Relaxed structures: F-43m GaAs(110) on R3m BaTiO3(11-20)

1 cell of GaAs(110) on 1 of BaTiO3(11-20), with [1-10] along [1-10-1]; the film is strained by +0.4% and +0.1% in the plane and +0.0% along its normal. The learned potential PET-MAD placed the film on the substrate, for up to three pairs of terminations. DFT then relaxed up to 6 Å on each side of the interface, with the rest of the substrate held and the rest of the film rigid, and the same atoms of each slab alone.

The strained slab of F-43m GaAs(110) alone (12 As and 12 Ga atoms), relaxed in r2SCAN+rVV10:
24
Lattice="4.0016 0 0 0.0153 5.6645 0 0 0 35.84" pbc="T T F"
As 3.94 1.658 6.704
Ga 1.941 2.85 7.37
Ga 3.941 0.437 8.852
As 1.952 4.683 8.948
As 3.947 1.818 10.913
Ga 1.949 3.244 10.943
Ga 3.944 0.424 12.924
As 1.954 4.673 12.924
As 3.948 1.841 14.921
Ga 1.951 3.257 14.921
Ga 3.944 0.424 16.918
As 1.954 4.673 16.918
As 3.948 1.841 18.916
Ga 1.951 3.257 18.916
Ga 3.944 0.424 20.913
As 1.954 4.673 20.913
As 3.948 1.841 22.911
Ga 1.951 3.257 22.911
Ga 3.94 0.408 24.891
As 1.953 4.647 24.923
As 3.944 1.851 26.886
Ga 1.945 3.269 26.988
Ga 3.945 0.019 28.465
As 1.958 4.494 29.136
